Relaxed structures: Pm-3m FeNi3(100) on Cmc21 WP2(010)

4 cells of FeNi3(100) on 3 of WP2(010), with [011] along [001]; the film is strained by +0.3% and −4.0% in the plane and +2.0% along its normal. The learned potential PET-MAD placed the film on the substrate, for up to three pairs of terminations. DFT then relaxed up to 6 Å on each side of the interface, with the rest of the substrate held and the rest of the film rigid, and the same atoms of each slab alone.

The interface (16 Fe, 48 Ni, 36 P and 18 W atoms), relaxed in r2SCAN+rVV10:
118
Lattice="0 4.9722 0 -9.5147 0 0 0 0 43.2" pbc="T T F"
P -7.925 3.789 6.704
P -4.753 3.789 6.704
P -1.582 3.789 6.704
P -7.925 0.565 8.072
P -4.753 0.565 8.072
P -1.582 0.565 8.072
W -9.511 2.5 8.113
W -6.339 2.5 8.113
W -3.168 2.5 8.113
P -7.925 3.082 9.848
P -4.753 3.082 9.848
P -1.582 3.082 9.848
W -9.511 4.971 10.01
W -6.34 4.971 10.01
W -3.168 4.971 10.01
P -7.926 1.459 11.246
P -4.755 1.459 11.246
P -1.583 1.459 11.246
P -6.343 3.981 12.338
P -3.172 3.981 12.338
P 0 3.981 12.338
W -7.929 2.482 13.536
W -4.757 2.482 13.536
W -1.586 2.482 13.536
P -6.343 0.583 13.801
P -3.172 0.583 13.801
P 0 0.583 13.801
P -6.343 3.069 15.351
P -3.172 3.069 15.351
P 0 3.069 15.351
W -7.929 4.968 15.616
W -4.757 4.968 15.616
W -1.586 4.968 15.616
P -6.343 1.495 16.814
P -3.172 1.495 16.814
P 0 1.495 16.814
P -7.929 3.954 17.899
P -4.757 3.954 17.899
P -1.586 3.968 17.898
W -6.343 2.475 19.142
W -3.171 2.482 19.122
W 0 2.482 19.122
P -7.955 0.579 19.334
P -4.731 0.579 19.334
P -1.586 0.58 19.365
P -1.586 3.14 20.922
P -7.947 3.076 20.982
P -4.739 3.076 20.982
W -9.505 0.003 21.15
W -3.181 0.003 21.15
W -6.343 4.952 21.066
P -1.586 1.498 22.282
P -7.85 1.384 22.388
P -4.836 1.384 22.388
Fe -6.342 4.858 23.823
Ni -8.727 0.203 24.021
Ni -3.957 0.203 24.021
Ni -6.342 2.43 23.958
Fe -8.771 2.799 23.98
Fe -3.914 2.8 23.979
Fe -1.585 4.894 23.974
Ni -1.585 2.506 24.174
Ni -7.529 1.347 25.79
Ni -5.155 1.347 25.789
Ni -2.782 1.335 25.833
Ni -0.387 1.335 25.833
Ni -7.519 3.834 25.769
Ni -5.165 3.834 25.769
Ni -2.783 3.85 25.83
Ni -0.386 3.85 25.83
Ni -8.709 0.092 27.586
Fe -6.342 0.124 27.564
Ni -3.975 0.092 27.586
Fe -1.585 0.12 27.589
Fe -8.711 2.577 27.574
Ni -6.342 2.608 27.572
Fe -3.973 2.577 27.574
Ni -1.585 2.605 27.589
Ni -7.531 1.35 29.363
Ni -5.153 1.35 29.363
Ni -2.774 1.35 29.363
Ni -0.395 1.35 29.363
Ni -7.531 3.836 29.363
Ni -5.153 3.836 29.363
Ni -2.774 3.836 29.363
Ni -0.395 3.836 29.363
Ni -8.721 0.107 31.151
Fe -6.342 0.107 31.151
Ni -3.963 0.107 31.151
Fe -1.585 0.107 31.151
Fe -8.721 2.593 31.151
Ni -6.342 2.593 31.151
Fe -3.963 2.593 31.151
Ni -1.585 2.593 31.151
Ni -7.531 1.35 32.939
Ni -5.153 1.35 32.939
Ni -2.774 1.35 32.939
Ni -0.395 1.35 32.939
Ni -7.531 3.836 32.939
Ni -5.153 3.836 32.939
Ni -2.774 3.836 32.939
Ni -0.395 3.836 32.939
Ni -8.721 0.107 34.727
Fe -6.342 0.107 34.727
Ni -3.963 0.107 34.727
Fe -1.585 0.107 34.727
Fe -8.721 2.593 34.727
Ni -6.342 2.593 34.727
Fe -3.963 2.593 34.727
Ni -1.585 2.593 34.727
Ni -7.531 1.35 36.515
Ni -5.153 1.35 36.515
Ni -2.774 1.35 36.515
Ni -0.395 1.35 36.515
Ni -7.531 3.836 36.515
Ni -5.153 3.836 36.515
Ni -2.774 3.836 36.515
Ni -0.395 3.836 36.515

The strained slab of Pm-3m FeNi3(100) alone (16 Fe and 48 Ni atoms), relaxed in r2SCAN+rVV10:
64
Lattice="0 4.9722 0 -9.5147 0 0 0 0 25.6" pbc="T T F"
Fe -6.341 0.135 6.481
Fe -1.584 0.135 6.481
Fe -8.72 2.621 6.481
Fe -3.963 2.621 6.481
Ni -8.72 0.135 6.63
Ni -3.963 0.135 6.63
Ni -6.341 2.621 6.63
Ni -1.584 2.621 6.63
Ni -7.531 1.378 8.329
Ni -5.152 1.378 8.329
Ni -2.773 1.378 8.329
Ni -0.395 1.378 8.329
Ni -7.531 3.864 8.329
Ni -5.152 3.864 8.329
Ni -2.773 3.864 8.329
Ni -0.395 3.864 8.329
Ni -8.72 0.135 10.126
Fe -6.341 0.135 10.107
Ni -3.963 0.135 10.126
Fe -1.584 0.135 10.107
Fe -8.72 2.621 10.107
Ni -6.341 2.621 10.126
Fe -3.963 2.621 10.107
Ni -1.584 2.621 10.126
Ni -7.531 1.378 11.906
Ni -5.152 1.378 11.906
Ni -2.773 1.378 11.906
Ni -0.395 1.378 11.906
Ni -7.531 3.864 11.906
Ni -5.152 3.864 11.906
Ni -2.773 3.864 11.906
Ni -0.395 3.864 11.906
Ni -8.72 0.135 13.694
Fe -6.341 0.135 13.694
Ni -3.963 0.135 13.694
Fe -1.584 0.135 13.694
Fe -8.72 2.621 13.694
Ni -6.341 2.621 13.694
Fe -3.963 2.621 13.694
Ni -1.584 2.621 13.694
Ni -7.531 1.378 15.482
Ni -5.152 1.378 15.482
Ni -2.773 1.378 15.482
Ni -0.395 1.378 15.482
Ni -7.531 3.864 15.482
Ni -5.152 3.864 15.482
Ni -2.773 3.864 15.482
Ni -0.395 3.864 15.482
Ni -8.72 0.135 17.27
Fe -6.341 0.135 17.27
Ni -3.963 0.135 17.27
Fe -1.584 0.135 17.27
Fe -8.72 2.621 17.27
Ni -6.341 2.621 17.27
Fe -3.963 2.621 17.27
Ni -1.584 2.621 17.27
Ni -7.531 1.378 19.058
Ni -5.152 1.378 19.058
Ni -2.773 1.378 19.058
Ni -0.395 1.378 19.058
Ni -7.531 3.864 19.058
Ni -5.152 3.864 19.058
Ni -2.773 3.864 19.058
Ni -0.395 3.864 19.058

The interface (16 Fe, 48 Ni, 36 P and 18 W atoms), relaxed in r2SCAN+rVV10:
118
Lattice="0 4.9722 0 -9.5147 0 0 0 0 43.2" pbc="T T F"
P -7.925 3.789 6.731
P -4.753 3.789 6.731
P -1.582 3.789 6.731
P -7.925 0.565 8.099
P -4.753 0.565 8.099
P -1.582 0.565 8.099
W -9.511 2.5 8.139
W -6.339 2.5 8.139
W -3.168 2.5 8.139
P -7.925 3.082 9.874
P -4.753 3.082 9.874
P -1.582 3.082 9.874
W -9.511 4.971 10.037
W -6.34 4.971 10.037
W -3.168 4.971 10.037
P -7.926 1.459 11.273
P -4.755 1.459 11.273
P -1.583 1.459 11.273
P -6.343 3.981 12.365
P -3.172 3.981 12.365
P 0 3.981 12.365
W -7.929 2.482 13.562
W -4.757 2.482 13.562
W -1.586 2.482 13.562
P -6.343 0.583 13.827
P -3.172 0.583 13.827
P 0 0.583 13.827
P -6.343 3.069 15.377
P -3.172 3.069 15.377
P 0 3.069 15.377
W -7.929 4.968 15.642
W -4.757 4.968 15.642
W -1.586 4.968 15.642
P -6.343 1.495 16.84
P -3.172 1.495 16.84
P 0 1.495 16.84
P -7.929 3.944 17.922
P -4.757 3.947 17.927
P -1.587 3.958 17.929
W -6.341 2.464 19.156
W -3.173 2.477 19.163
W 0 2.475 19.154
P -7.937 0.566 19.357
P -4.743 0.562 19.373
P -1.591 0.576 19.381
P -7.929 3.06 21.009
P -4.754 3.061 21.015
P -1.588 3.132 20.973
W -6.348 4.934 21.105
W -9.493 4.969 21.143
W -3.188 4.971 21.174
P -1.555 1.432 22.293
P -7.859 1.387 22.433
P -4.88 1.4 22.461
Ni -6.349 0.213 23.812
Ni -6.353 2.704 23.827
Ni -8.765 0.127 23.959
Ni -1.608 0.113 23.996
Ni -3.943 0.16 23.967
Ni -8.755 2.685 23.994
Ni -3.956 2.713 23.982
Ni -1.611 2.668 24.047
Fe -7.537 1.44 25.69
Ni -5.172 1.431 25.713
Fe -2.788 1.413 25.745
Ni -7.526 3.934 25.712
Fe -5.181 3.92 25.686
Ni -0.403 1.404 25.765
Ni -2.791 3.904 25.78
Fe -0.399 3.903 25.762
Ni -8.722 0.182 27.52
Ni -6.353 0.186 27.506
Ni -3.985 0.18 27.522
Ni -1.597 0.177 27.536
Ni -8.723 2.666 27.519
Ni -6.353 2.672 27.511
Ni -3.984 2.664 27.524
Ni -1.595 2.66 27.537
Fe -7.543 1.423 29.304
Ni -5.164 1.423 29.304
Fe -2.785 1.423 29.304
Ni -0.407 1.423 29.304
Ni -7.543 3.909 29.304
Fe -5.164 3.909 29.304
Ni -2.785 3.909 29.304
Fe -0.407 3.909 29.304
Ni -8.732 0.18 31.092
Ni -6.353 0.18 31.092
Ni -3.975 0.18 31.092
Ni -1.596 0.18 31.092
Ni -8.732 2.666 31.092
Ni -6.353 2.666 31.092
Ni -3.975 2.666 31.092
Ni -1.596 2.666 31.092
Fe -7.543 1.423 32.88
Ni -5.164 1.423 32.88
Fe -2.785 1.423 32.88
Ni -0.407 1.423 32.88
Ni -7.543 3.909 32.88
Fe -5.164 3.909 32.88
Ni -2.785 3.909 32.88
Fe -0.407 3.909 32.88
Ni -8.732 0.18 34.667
Ni -6.353 0.18 34.667
Ni -3.975 0.18 34.667
Ni -1.596 0.18 34.667
Ni -8.732 2.666 34.667
Ni -6.353 2.666 34.667
Ni -3.975 2.666 34.667
Ni -1.596 2.666 34.667
Fe -7.543 1.423 36.455
Ni -5.164 1.423 36.455
Fe -2.785 1.423 36.455
Ni -0.407 1.423 36.455
Ni -7.543 3.909 36.455
Fe -5.164 3.909 36.455
Ni -2.785 3.909 36.455
Fe -0.407 3.909 36.455

The strained slab of Pm-3m FeNi3(100) alone (16 Fe and 48 Ni atoms), relaxed in r2SCAN+rVV10:
64
Lattice="0 4.9722 0 -9.5147 0 0 0 0 25.6" pbc="T T F"
Ni -8.731 0.174 6.594
Ni -6.352 0.174 6.594
Ni -3.974 0.174 6.594
Ni -1.595 0.174 6.594
Ni -8.731 2.66 6.594
Ni -6.352 2.66 6.594
Ni -3.974 2.66 6.594
Ni -1.595 2.66 6.594
Fe -7.542 1.417 8.29
Ni -5.163 1.417 8.336
Fe -2.784 1.417 8.29
Ni -0.406 1.417 8.336
Ni -7.542 3.903 8.336
Fe -5.163 3.903 8.29
Ni -2.784 3.903 8.336
Fe -0.406 3.903 8.29
Ni -8.731 0.174 10.118
Ni -6.352 0.174 10.118
Ni -3.974 0.174 10.118
Ni -1.595 0.174 10.118
Ni -8.731 2.66 10.118
Ni -6.352 2.66 10.118
Ni -3.974 2.66 10.118
Ni -1.595 2.66 10.118
Fe -7.542 1.417 11.906
Ni -5.163 1.417 11.906
Fe -2.784 1.417 11.906
Ni -0.406 1.417 11.906
Ni -7.542 3.903 11.906
Fe -5.163 3.903 11.906
Ni -2.784 3.903 11.906
Fe -0.406 3.903 11.906
Ni -8.731 0.174 13.694
Ni -6.352 0.174 13.694
Ni -3.974 0.174 13.694
Ni -1.595 0.174 13.694
Ni -8.731 2.66 13.694
Ni -6.352 2.66 13.694
Ni -3.974 2.66 13.694
Ni -1.595 2.66 13.694
Fe -7.542 1.417 15.482
Ni -5.163 1.417 15.482
Fe -2.784 1.417 15.482
Ni -0.406 1.417 15.482
Ni -7.542 3.903 15.482
Fe -5.163 3.903 15.482
Ni -2.784 3.903 15.482
Fe -0.406 3.903 15.482
Ni -8.731 0.174 17.27
Ni -6.352 0.174 17.27
Ni -3.974 0.174 17.27
Ni -1.595 0.174 17.27
Ni -8.731 2.66 17.27
Ni -6.352 2.66 17.27
Ni -3.974 2.66 17.27
Ni -1.595 2.66 17.27
Fe -7.542 1.417 19.058
Ni -5.163 1.417 19.058
Fe -2.784 1.417 19.058
Ni -0.406 1.417 19.058
Ni -7.542 3.903 19.058
Fe -5.163 3.903 19.058
Ni -2.784 3.903 19.058
Fe -0.406 3.903 19.058
